Relaxed structures from a DFT study of these cases:
- (tert-butylimido)tris(dimethylamido)tantalum adsorbed on a full inhibitor layer of (dimethylamino)trimethylsilane (bound by SiMe3(NMe2) → SiC5H14N* + ½ H2; 1.9 per nm²) on bare Ru(0001)
- the reaction Ta(NtBu)(NMe2)3 → C10H26N4Ta* + H* (by C-H scission; Ta(NtBu)(NMe2)3 = (tert-butylimido)tris(dimethylamido)tantalum) at a full inhibitor layer of (dimethylamino)trimethylsilane (bound by SiMe3(NMe2) → SiC5H14N* + ½ H2; 1.9 per nm²) on bare Ru(0001)
- the reaction Ta(NtBu)(NMe2)3 → Ta(NtBu)(NMe2)2* + NMe2* (Ta(NtBu)(NMe2)3 = (tert-butylimido)tris(dimethylamido)tantalum) at a full inhibitor layer of (dimethylamino)trimethylsilane (bound by SiMe3(NMe2) → SiC5H14N* + ½ H2; 1.9 per nm²) on bare Ru(0001)
- the reaction [C5H14NSi]* + Ta(NtBu)(NMe2)3 → NMe2* + [C5H14NSi]Ta(NtBu)(NMe2)2* (Ta(NtBu)(NMe2)3 = (tert-butylimido)tris(dimethylamido)tantalum) at a full inhibitor layer of (dimethylamino)trimethylsilane (bound by SiMe3(NMe2) → SiC5H14N* + ½ H2; 1.9 per nm²) on bare Ru(0001)
- (tert-butylimido)tris(dimethylamido)tantalum adsorbed on a full inhibitor layer of (dimethylamino)trimethylsilane (bound by SiMe3(NMe2) → SiC5H14N* + ½ H2; 1.9 per nm²), less one molecule per cell, on bare Ru(0001)
- the reaction Ta(NtBu)(NMe2)3 → Ta(NtBu)(NMe2)2* + NMe2* (Ta(NtBu)(NMe2)3 = (tert-butylimido)tris(dimethylamido)tantalum) at a full inhibitor layer of (dimethylamino)trimethylsilane (bound by SiMe3(NMe2) → SiC5H14N* + ½ H2; 1.9 per nm²), less one molecule per cell, on bare Ru(0001)

They can include metastable forms and reference structures, such as a clean host or a free molecule. Learned potentials proposed many of the starting structures, and made any amorphous part.

A slab (C25H69N7Ru100Si3Ta), relaxed in r2SCAN+rVV10 with the first 50 atoms held:
205
Lattice="13.485 0 0 -6.7425 11.6784 0 0 0 30" pbc="T T F"
Ru 0 1.557 6
Ru 2.697 1.557 6
Ru 5.394 1.557 6
Ru 8.091 1.557 6
Ru 10.788 1.557 6
Ru -1.349 3.893 6
Ru 1.348 3.893 6
Ru 4.045 3.893 6
Ru 6.742 3.893 6
Ru 9.439 3.893 6
Ru -2.697 6.229 6
Ru 0 6.229 6
Ru 2.697 6.229 6
Ru 5.394 6.229 6
Ru 8.091 6.229 6
Ru -4.046 8.564 6
Ru -1.349 8.564 6
Ru 1.348 8.564 6
Ru 4.045 8.564 6
Ru 6.742 8.564 6
Ru -5.394 10.9 6
Ru -2.697 10.9 6
Ru 0 10.9 6
Ru 2.697 10.9 6
Ru 5.394 10.9 6
Ru 1.348 0.779 8.126
Ru 4.045 0.779 8.126
Ru 6.742 0.779 8.126
Ru 9.439 0.779 8.126
Ru 12.136 0.779 8.126
Ru 0 3.114 8.126
Ru 2.697 3.114 8.126
Ru 5.394 3.114 8.126
Ru 8.091 3.114 8.126
Ru 10.788 3.114 8.126
Ru -1.349 5.45 8.126
Ru 1.348 5.45 8.126
Ru 4.045 5.45 8.126
Ru 6.742 5.45 8.126
Ru 9.439 5.45 8.126
Ru -2.697 7.786 8.126
Ru 0 7.786 8.126
Ru 2.697 7.786 8.126
Ru 5.394 7.786 8.126
Ru 8.091 7.786 8.126
Ru -4.046 10.121 8.126
Ru -1.349 10.121 8.126
Ru 1.348 10.121 8.126
Ru 4.045 10.121 8.126
Ru 6.742 10.121 8.126
Ru 2.703 1.559 10.247
Ru 8.086 1.562 10.242
Ru 10.8 1.559 10.245
Ru -1.336 3.89 10.212
Ru 4.046 3.899 10.236
Ru 9.444 3.891 10.243
Ru -2.701 6.236 10.244
Ru 1.35 8.56 10.248
Ru 6.732 8.555 10.238
Ru -5.394 10.905 10.24
Ru -2.68 10.894 10.223
Ru -0.006 10.897 10.246
Ru 2.701 10.889 10.248
Ru 0.003 1.563 10.25
Ru 5.391 1.558 10.26
Ru 1.349 3.894 10.261
Ru 6.736 3.903 10.254
Ru 0.013 6.227 10.268
Ru 2.695 6.234 10.265
Ru 5.404 6.226 10.271
Ru 8.076 6.232 10.26
Ru -4.054 8.563 10.261
Ru -1.341 8.57 10.257
Ru 4.037 8.569 10.275
Ru 5.385 10.901 10.251
Ru 1.331 0.804 12.282
Ru 4.044 0.791 12.338
Ru 6.768 0.803 12.29
Ru 9.39 0.807 12.251
Ru -0.011 3.111 12.344
Ru 2.719 3.091 12.283
Ru 5.38 3.11 12.291
Ru 8.096 3.076 12.268
Ru 10.805 3.115 12.307
Ru -1.363 5.462 12.31
Ru 4.053 5.452 12.288
Ru 9.454 5.452 12.261
Ru -2.674 7.773 12.283
Ru -0.011 7.811 12.297
Ru 2.708 7.805 12.307
Ru 5.38 7.779 12.303
Ru -4.029 10.141 12.305
Ru 1.335 10.108 12.31
Ru 6.781 10.114 12.263
Ru 12.143 0.71 12.356
Ru 1.386 5.437 12.386
Ru 6.767 5.415 12.411
Ru 8.102 7.8 12.37
Ru -1.341 10.123 12.388
Ru 4.055 10.162 12.382
C -1.177 3.934 13.992
C -2.576 10.864 13.993
H 3.995 0.33 14.174
H -1.499 5.05 14.152
H -3.63 10.426 14.192
N 4.705 11.381 14.162
H 9.787 1.029 14.435
H 11.417 3.378 14.393
H 8.429 3.495 14.531
C 8.345 7.847 14.51
H 6.301 10.028 14.531
H 1.292 10.317 14.527
H 9.243 5.082 14.607
N 7.115 5.155 14.728
N 1.352 5.274 14.741
H 6.111 3.309 14.848
H 3.384 5.739 14.823
H -4.122 7.519 14.758
H 4.865 7.683 14.771
H 7.269 0.949 14.871
H 1.681 1.948 14.921
H 3.039 4 14.862
H 0.005 6.894 14.912
H 1.72 7.331 14.877
H 8.269 8.886 14.864
C 10.55 0.438 14.984
C 8.399 4.494 15
C 5.668 10.769 15.045
H 5.092 4.727 15.091
Si 0.196 3.971 15.245
C 2.706 4.975 15.223
C 6.065 4.305 15.309
C 0.999 6.603 15.264
H -1.876 8.049 15.32
Si 7.169 6.808 15.448
H 0.48 9.016 15.412
C 0.861 10.027 15.517
H 6.327 11.515 15.518
H 11.096 1.231 15.599
C 1.094 2.402 15.724
C 5.427 7.428 15.681
Si -1.837 10.509 15.695
H 3.199 11.425 15.653
H 5.13 10.19 15.838
C 7.006 0.626 15.898
N -0.172 10.927 15.942
H 0.332 1.679 16.035
H 8.553 4.357 16.081
C -2.057 8.715 16.17
H 1.705 10.015 16.225
H 6.232 1.295 16.276
H 2.759 5.002 16.327
H 4.84 6.705 16.253
H 5.495 8.328 16.292
H 6.189 4.198 16.398
H 1.02 6.627 16.365
H 7.901 0.763 16.524
H -3.082 8.544 16.509
H 1.741 2.586 16.589
H 4.047 0.974 16.686
H -3.886 11.37 16.723
H -1.195 5.409 16.79
C -0.568 4.517 16.882
C -2.826 11.584 16.88
H -1.379 8.445 16.985
H -1.209 3.7 17.229
C 7.781 6.61 17.235
H 8.847 6.379 17.288
H 6.566 10.2 17.533
Ta 10.889 0.198 17.558
H 7.755 2.903 17.592
H 0.176 4.7 17.664
H 7.639 7.567 17.75
H 9.962 4.206 17.832
H 7.239 5.852 17.81
H -5.644 11.394 17.76
H 3.337 8.255 17.944
H -2.581 11.388 17.927
N 10.009 1.558 18.249
H 4.895 9.045 18.195
C 6.919 10.995 18.195
N 12.678 0.383 18.347
N 3.215 10.325 18.34
H 1.276 9.516 18.44
C 3.855 9.031 18.521
C 7.842 2.618 18.64
H 1.366 11.255 18.713
H 7.335 1.661 18.775
H 0.626 1.865 18.752
C 9.963 3.911 18.882
C 1.873 10.312 18.901
C 9.313 2.536 19.055
C -0.282 1.44 19.195
H 7.33 3.369 19.246
H 10.996 3.906 19.231
H 7.161 10.546 19.166
H -1.017 2.232 19.31
H 9.41 4.662 19.45
H 3.841 8.742 19.58
H 1.907 10.126 19.983
H -0.02 1.046 20.186
C 9.414 2.092 20.52
H 8.947 1.115 20.655
H 10.458 2.021 20.826
H 8.909 2.813 21.166

A slab (C15H42N3Ru100Si3), relaxed in r2SCAN+rVV10 with the first 50 atoms held:
163
Lattice="13.485 0 0 -6.7425 11.6784 0 0 0 25" pbc="T T F"
Ru 0 1.557 6
Ru 2.697 1.557 6
Ru 5.394 1.557 6
Ru 8.091 1.557 6
Ru 10.788 1.557 6
Ru -1.349 3.893 6
Ru 1.348 3.893 6
Ru 4.045 3.893 6
Ru 6.742 3.893 6
Ru 9.439 3.893 6
Ru -2.697 6.229 6
Ru 0 6.229 6
Ru 2.697 6.229 6
Ru 5.394 6.229 6
Ru 8.091 6.229 6
Ru -4.046 8.564 6
Ru -1.349 8.564 6
Ru 1.348 8.564 6
Ru 4.045 8.564 6
Ru 6.742 8.564 6
Ru -5.394 10.9 6
Ru -2.697 10.9 6
Ru 0 10.9 6
Ru 2.697 10.9 6
Ru 5.394 10.9 6
Ru 1.348 0.779 8.126
Ru 4.045 0.779 8.126
Ru 6.742 0.779 8.126
Ru 9.439 0.779 8.126
Ru 12.136 0.779 8.126
Ru 0 3.114 8.126
Ru 2.697 3.114 8.126
Ru 5.394 3.114 8.126
Ru 8.091 3.114 8.126
Ru 10.788 3.114 8.126
Ru -1.349 5.45 8.126
Ru 1.348 5.45 8.126
Ru 4.045 5.45 8.126
Ru 6.742 5.45 8.126
Ru 9.439 5.45 8.126
Ru -2.697 7.786 8.126
Ru 0 7.786 8.126
Ru 2.697 7.786 8.126
Ru 5.394 7.786 8.126
Ru 8.091 7.786 8.126
Ru -4.046 10.121 8.126
Ru -1.349 10.121 8.126
Ru 1.348 10.121 8.126
Ru 4.045 10.121 8.126
Ru 6.742 10.121 8.126
Ru 2.696 1.562 10.244
Ru -1.349 3.889 10.25
Ru 4.047 3.898 10.249
Ru -2.696 6.224 10.249
Ru 0.001 6.226 10.247
Ru -1.344 8.558 10.239
Ru 6.737 8.552 10.246
Ru -5.385 10.912 10.25
Ru 0.008 10.887 10.247
Ru 5.382 10.897 10.242
Ru 0.01 1.563 10.256
Ru 5.395 1.568 10.25
Ru 8.099 1.558 10.253
Ru 10.781 1.556 10.251
Ru 1.348 3.892 10.256
Ru 6.737 3.898 10.251
Ru 9.445 3.895 10.256
Ru 2.697 6.224 10.251
Ru 5.396 6.224 10.266
Ru 8.081 6.228 10.253
Ru -4.061 8.56 10.252
Ru 1.339 8.569 10.259
Ru 4.042 8.569 10.251
Ru -2.698 10.893 10.266
Ru 2.688 10.895 10.26
Ru 4.039 0.773 12.309
Ru 6.727 0.793 12.3
Ru 9.453 0.802 12.296
Ru 12.137 0.771 12.317
Ru 2.701 3.12 12.314
Ru 5.374 3.126 12.284
Ru 8.11 3.094 12.287
Ru 10.782 3.116 12.3
Ru -0.015 3.162 12.313
Ru 4.011 5.45 12.292
Ru 9.483 5.431 12.278
Ru -1.351 5.454 12.3
Ru 1.353 5.467 12.297
Ru -0.011 7.748 12.293
Ru -2.677 7.803 12.287
Ru 2.705 7.768 12.288
Ru 5.366 7.788 12.306
Ru 8.123 7.776 12.335
Ru -4.025 10.099 12.296
Ru 4.028 10.101 12.282
Ru 6.737 10.138 12.296
Ru -1.354 10.17 12.337
Ru 1.307 0.754 12.366
Ru 6.751 5.422 12.398
Ru 1.371 10.092 12.412
C 0.091 0.069 14.012
C -1.158 11.527 14.034
H 12.505 0.483 14.19
H 6.38 0.69 14.163
H 6.698 10.62 14.215
C 8.54 7.774 14.434
H 4.679 0.335 14.464
H 2.635 3.066 14.458
H 0.139 3.486 14.496
H 4.918 7.748 14.519
H 7.816 3.407 14.615
N 6.849 5.295 14.692
H -3.988 7.291 14.687
N 1.313 10.081 14.743
H 5.455 3.715 14.839
H 8.915 4.79 14.829
H -4.872 8.81 14.792
H 8.665 0.438 14.885
H 4.736 5.331 14.9
H -1.158 7.992 14.894
H 1.197 7.965 14.937
H 2.834 8.634 14.923
H 3.239 10.936 14.851
C 7.937 4.387 15.109
C 5.592 4.735 15.226
H -3.803 11.019 15.228
C 2.233 11.129 15.241
C 1.812 8.796 15.282
Si -0.403 10.364 15.287
Si 7.179 6.956 15.361
C 5.555 7.874 15.413
C 2.54 2.759 15.538
H 5.724 8.948 15.528
C 0.201 3.216 15.584
Si 0.824 0.566 15.691
H 3.322 2.023 15.725
C -1.276 8.761 15.662
H -2.348 8.972 15.736
N 1.236 2.247 15.841
H -0.782 2.85 15.881
H 2.746 3.67 16.114
H 0.405 4.163 16.098
C -4.429 11.202 16.105
H 7.914 4.218 16.195
H 5.613 4.687 16.325
H 4.952 7.532 16.261
H 2.273 11.132 16.338
H 1.829 8.81 16.383
H -4.751 10.232 16.494
H -0.943 8.361 16.625
H 12.039 0.786 16.731
H 6.818 0.61 16.836
H 2.918 0.003 16.879
C -0.334 11.28 16.929
C 12.958 0.238 16.951
H 5.959 10.853 16.965
C 7.683 6.733 17.164
H 8.686 6.314 17.268
H -1.355 11.371 17.312
H 7.696 7.721 17.635
H 6.991 6.114 17.742
H 0.248 10.745 17.684
H -0.197 0.518 17.955

A slab (C25H69N7Ru100Si3Ta), relaxed in r2SCAN+rVV10 with the first 50 atoms held:
205
Lattice="13.485 0 0 -6.7425 11.6784 0 0 0 30" pbc="T T F"
Ru 0 1.557 6
Ru 2.697 1.557 6
Ru 5.394 1.557 6
Ru 8.091 1.557 6
Ru 10.788 1.557 6
Ru -1.349 3.893 6
Ru 1.348 3.893 6
Ru 4.045 3.893 6
Ru 6.742 3.893 6
Ru 9.439 3.893 6
Ru -2.697 6.229 6
Ru 0 6.229 6
Ru 2.697 6.229 6
Ru 5.394 6.229 6
Ru 8.091 6.229 6
Ru -4.046 8.564 6
Ru -1.349 8.564 6
Ru 1.348 8.564 6
Ru 4.045 8.564 6
Ru 6.742 8.564 6
Ru -5.394 10.9 6
Ru -2.697 10.9 6
Ru 0 10.9 6
Ru 2.697 10.9 6
Ru 5.394 10.9 6
Ru 1.348 0.779 8.126
Ru 4.045 0.779 8.126
Ru 6.742 0.779 8.126
Ru 9.439 0.779 8.126
Ru 12.136 0.779 8.126
Ru 0 3.114 8.126
Ru 2.697 3.114 8.126
Ru 5.394 3.114 8.126
Ru 8.091 3.114 8.126
Ru 10.788 3.114 8.126
Ru -1.349 5.45 8.126
Ru 1.348 5.45 8.126
Ru 4.045 5.45 8.126
Ru 6.742 5.45 8.126
Ru 9.439 5.45 8.126
Ru -2.697 7.786 8.126
Ru 0 7.786 8.126
Ru 2.697 7.786 8.126
Ru 5.394 7.786 8.126
Ru 8.091 7.786 8.126
Ru -4.046 10.121 8.126
Ru -1.349 10.121 8.126
Ru 1.348 10.121 8.126
Ru 4.045 10.121 8.126
Ru 6.742 10.121 8.126
Ru 2.7 1.556 10.243
Ru 8.091 1.555 10.24
Ru -1.342 3.886 10.24
Ru 1.349 3.891 10.248
Ru 4.043 3.898 10.245
Ru 6.733 3.9 10.248
Ru 9.444 3.898 10.24
Ru -2.689 6.212 10.237
Ru -0.012 6.223 10.25
Ru 4.035 8.571 10.25
Ru -5.38 10.905 10.245
Ru 2.692 10.892 10.247
Ru 5.38 10.899 10.239
Ru 0.014 1.558 10.258
Ru 5.405 1.555 10.256
Ru 10.786 1.564 10.258
Ru 2.694 6.23 10.25
Ru 5.392 6.229 10.256
Ru 8.079 6.231 10.268
Ru -4.058 8.562 10.277
Ru -1.34 8.561 10.251
Ru 1.347 8.579 10.268
Ru 6.742 8.551 10.252
Ru -2.706 10.904 10.26
Ru 0.009 10.899 10.254
Ru 4.064 0.793 12.326
Ru 6.684 0.787 12.318
Ru 9.438 0.815 12.291
Ru 12.153 0.77 12.304
Ru 0.021 3.139 12.328
Ru 2.691 3.117 12.293
Ru 5.368 3.126 12.273
Ru 8.103 3.119 12.269
Ru 10.741 3.103 12.311
Ru 9.423 5.416 12.274
Ru 1.364 5.453 12.293
Ru 3.994 5.462 12.288
Ru -2.687 7.781 12.304
Ru 0.03 7.785 12.288
Ru 2.699 7.782 12.287
Ru 5.353 7.796 12.299
Ru -4.005 10.117 12.304
Ru -1.361 10.08 12.275
Ru 4.032 10.088 12.272
Ru 6.728 10.136 12.287
Ru 1.306 0.754 12.36
Ru 6.715 5.432 12.395
Ru -1.393 5.489 12.423
Ru 8.091 7.789 12.354
Ru 1.36 10.155 12.421
H -1.416 3.891 13.332
C 0.119 0.043 14.019
H 12.575 0.518 14.228
H -2.308 7.349 14.23
H 6.659 10.602 14.202
H 4.667 0.492 14.34
C 5.758 0.764 14.26
C -2.048 6.227 14.347
H 8.825 1.052 14.385
H 0.536 3.361 14.44
H 4.666 7.852 14.484
C 8.228 7.887 14.494
H 3.443 11.54 14.493
H 2.95 2.888 14.593
H 0.743 5.709 14.627
H -3.01 5.762 14.613
H 0.254 7.403 14.633
H 5.841 1.755 14.724
H 7.576 3.463 14.672
N 6.61 5.347 14.693
H -1.186 9.054 14.703
N 1.513 10.701 14.723
H 5.186 3.789 14.774
H 4.484 5.412 14.768
H 8.139 8.944 14.771
C 9.2 0.138 14.894
H -4.276 7.567 14.86
H 8.643 4.839 14.999
H -3.698 10.907 14.962
H 3.084 9.36 15.085
C 7.649 4.433 15.191
C 5.316 4.811 15.15
C 0.195 6.468 15.225
H 1.482 8.677 15.338
Si -0.122 11.197 15.348
Si 6.897 7.007 15.387
C 5.261 7.901 15.414
C 0.431 3.037 15.509
N -1.167 6.09 15.47
C 2.085 9.566 15.474
H -0.57 2.624 15.632
H 10.964 3.426 15.607
H 5.433 8.961 15.618
C -1.072 9.629 15.628
Si 0.996 0.418 15.658
C 2.757 2.619 15.664
N 1.44 2.081 15.854
C -4.239 11.049 15.904
H 9.338 0.404 15.951
H 3.533 1.913 15.959
H -2.075 9.851 15.984
H 0.521 3.952 16.103
H 9.383 2.895 16.161
H 2.875 3.546 16.243
H 0.749 6.625 16.158
H 4.617 7.503 16.206
H 7.533 4.264 16.27
H 5.264 4.781 16.25
H -4.498 10.064 16.291
H -0.592 8.985 16.37
C 10.396 3.143 16.5
H 2.167 9.797 16.548
H -3.565 11.515 16.628
H 12.302 0.577 16.894
H 7.33 1.343 16.921
H 10.831 2.222 16.917
C 13.235 0.017 17.006
C 6.893 0.345 17.018
H 6.233 10.633 16.978
C 7.348 6.762 17.2
H 8.377 6.42 17.339
Ta -1.739 5.626 17.385
H 5.916 0.467 17.496
N 10.364 4.215 17.483
H 6.68 6.074 17.728
H 7.261 7.733 17.7
H 0.776 11.442 17.701
H 0.16 0.235 17.995
H -2.626 9.645 18.007
H -4.194 8.839 18.131
H -0.658 2.899 18.195
H 8.407 3.807 18.167
H 1.074 3.19 18.336
N -0.124 4.933 18.316
N -2.319 6.969 18.415
C 9.426 3.943 18.554
H 1.865 5.555 18.598
C 0.088 3.54 18.667
H 0.652 6.843 18.715
C -3.323 9.172 18.697
C 0.851 5.796 18.949
H 9.699 3.018 19.082
H 9.42 4.764 19.267
C -2.657 7.977 19.379
H -0.682 8.871 19.375
H -3.646 9.915 19.432
H 0.021 3.396 19.754
H 8.943 7.048 19.908
H 0.843 5.687 20.043
C -1.386 8.451 20.097
C -3.627 7.375 20.406
H -0.904 7.616 20.608
H -1.624 9.222 20.834
H -3.169 6.514 20.896
H -3.892 8.111 21.169

A slab (C25H69N7Ru100Si3Ta), relaxed in r2SCAN+rVV10 with the first 50 atoms held:
205
Lattice="13.485 0 0 -6.7425 11.6784 0 0 0 30" pbc="T T F"
Ru 0 1.557 6
Ru 2.697 1.557 6
Ru 5.394 1.557 6
Ru 8.091 1.557 6
Ru 10.788 1.557 6
Ru -1.349 3.893 6
Ru 1.348 3.893 6
Ru 4.045 3.893 6
Ru 6.742 3.893 6
Ru 9.439 3.893 6
Ru -2.697 6.229 6
Ru 0 6.229 6
Ru 2.697 6.229 6
Ru 5.394 6.229 6
Ru 8.091 6.229 6
Ru -4.046 8.564 6
Ru -1.349 8.564 6
Ru 1.348 8.564 6
Ru 4.045 8.564 6
Ru 6.742 8.564 6
Ru -5.394 10.9 6
Ru -2.697 10.9 6
Ru 0 10.9 6
Ru 2.697 10.9 6
Ru 5.394 10.9 6
Ru 1.348 0.779 8.126
Ru 4.045 0.779 8.126
Ru 6.742 0.779 8.126
Ru 9.439 0.779 8.126
Ru 12.136 0.779 8.126
Ru 0 3.114 8.126
Ru 2.697 3.114 8.126
Ru 5.394 3.114 8.126
Ru 8.091 3.114 8.126
Ru 10.788 3.114 8.126
Ru -1.349 5.45 8.126
Ru 1.348 5.45 8.126
Ru 4.045 5.45 8.126
Ru 6.742 5.45 8.126
Ru 9.439 5.45 8.126
Ru -2.697 7.786 8.126
Ru 0 7.786 8.126
Ru 2.697 7.786 8.126
Ru 5.394 7.786 8.126
Ru 8.091 7.786 8.126
Ru -4.046 10.121 8.126
Ru -1.349 10.121 8.126
Ru 1.348 10.121 8.126
Ru 4.045 10.121 8.126
Ru 6.742 10.121 8.126
Ru 2.693 1.556 10.233
Ru 5.399 1.576 10.206
Ru -1.34 3.89 10.239
Ru 1.341 3.895 10.24
Ru 4.048 3.893 10.238
Ru 6.735 3.893 10.245
Ru 9.446 3.899 10.247
Ru -2.684 6.213 10.233
Ru -0.009 6.228 10.244
Ru 2.696 6.228 10.248
Ru 4.04 8.565 10.244
Ru -5.374 10.901 10.245
Ru 2.693 10.902 10.233
Ru 5.39 10.9 10.237
Ru 8.072 1.547 10.267
Ru 0.008 1.557 10.255
Ru 10.783 1.564 10.251
Ru 5.395 6.225 10.26
Ru 8.08 6.227 10.275
Ru 6.741 8.549 10.251
Ru -4.054 8.561 10.269
Ru -1.335 8.564 10.259
Ru 1.347 8.575 10.263
Ru -2.694 10.899 10.269
Ru 0.005 10.913 10.275
Ru 4.004 0.776 12.309
Ru 9.434 0.822 12.285
Ru 12.148 0.777 12.29
Ru 0.035 3.145 12.325
Ru 2.649 3.13 12.279
Ru 5.37 3.128 12.335
Ru 8.125 3.115 12.283
Ru 10.731 3.079 12.313
Ru 4.007 5.429 12.288
Ru 9.433 5.421 12.286
Ru 1.366 5.46 12.29
Ru -2.686 7.768 12.299
Ru 0.035 7.77 12.287
Ru 2.693 7.755 12.281
Ru 5.361 7.792 12.299
Ru 8.086 7.793 12.344
Ru -4.015 10.116 12.298
Ru -1.346 10.083 12.342
Ru 4.046 10.1 12.256
Ru 6.742 10.139 12.282
Ru 1.299 0.756 12.363
Ru 6.697 5.421 12.403
Ru -1.38 5.472 12.421
Ru 1.439 10.11 12.399
Ru 6.757 0.777 12.489
H -1.415 3.873 13.321
C 5.348 1.637 13.732
C 0.089 0.062 14.016
H 4.344 0.97 14.023
H -2.548 7.297 14.135
H 12.53 0.528 14.189
C -2.325 6.144 14.23
H 6.637 10.62 14.197
H 10.152 5.687 14.368
H 4.668 8.01 14.408
H -1.727 9.644 14.36
H 0.584 3.477 14.469
C 8.196 7.95 14.478
H 9.693 0.471 14.552
N 1.787 10.358 14.597
H 3.891 10.627 14.596
Si 0.272 11.381 14.569
H 2.927 2.903 14.718
N 6.534 5.415 14.712
H 4.408 5.585 14.724
H 8.085 9.009 14.736
H 5.513 1.971 14.761
H 7.405 3.489 14.768
H -0.44 7.587 14.821
H 5.035 3.94 14.874
H -4.312 7.654 14.867
H 0.445 6.058 14.961
H 1.042 8.459 15.043
C 2.976 11.127 14.963
H 8.529 4.817 15.099
C -1.13 10.23 15.1
C 5.201 4.974 15.174
H 2.777 8.618 15.212
H -3.842 10.868 15.226
C 7.512 4.461 15.265
C -0.343 6.672 15.425
Si 6.858 7.081 15.365
C 5.244 8.008 15.354
C 1.823 9.122 15.375
C 0.405 3.133 15.519
N -1.629 6.015 15.465
H -0.622 2.77 15.574
H 5.438 9.056 15.599
H -1.861 10.854 15.615
Si 0.849 0.471 15.709
C 2.698 2.592 15.762
H -0.768 9.487 15.812
N 1.347 2.116 15.895
H 3.422 1.826 16.045
H 7.94 1.533 16.058
H 0.501 4.028 16.144
H 4.571 7.602 16.116
C -4.464 11.035 16.109
H 3.061 11.213 16.058
C 7.232 0.713 16.169
H 10.945 3.289 16.186
H 7.356 4.327 16.344
H 5.119 5.045 16.27
H 9.239 2.957 16.397
H 2.853 3.476 16.397
H -0.006 6.977 16.428
H 6.284 1.132 16.514
H 1.713 9.329 16.452
H -4.81 10.061 16.459
H 12.091 0.818 16.768
C 10.162 3.162 16.946
H 5.863 10.819 16.901
H -3.845 11.464 16.902
H 7.598 0.055 16.967
C 12.956 0.176 16.953
C 7.26 6.896 17.192
H 8.287 6.574 17.375
H 10.401 2.275 17.549
Ta -2.007 5.646 17.454
H 7.148 7.885 17.649
H -2.113 9.664 17.644
H 6.584 6.223 17.728
N 10.033 4.356 17.768
H -0.181 0.362 17.972
H -0.958 2.907 18.195
H 0.781 3.136 18.306
H 8.034 4.002 18.346
N -0.351 4.924 18.308
N -2.394 7.096 18.416
H -4.364 8.923 18.401
H 1.681 5.447 18.489
H -0.648 9.13 18.482
C -1.695 9.414 18.619
C -0.185 3.524 18.655
H 0.538 6.791 18.679
C 9.013 4.234 18.786
C 0.697 5.733 18.891
C -2.487 8.263 19.245
H 8.935 5.166 19.343
H -1.731 10.304 19.254
C -3.955 8.681 19.381
H 9.258 3.423 19.484
H -0.238 3.378 19.743
H 8.938 7.869 19.808
H 0.739 5.613 19.984
H -4.047 9.559 20.026
H -0.868 7.653 20.555
C -1.919 7.933 20.632
H -2.464 7.095 21.071
H -2.002 8.794 21.3
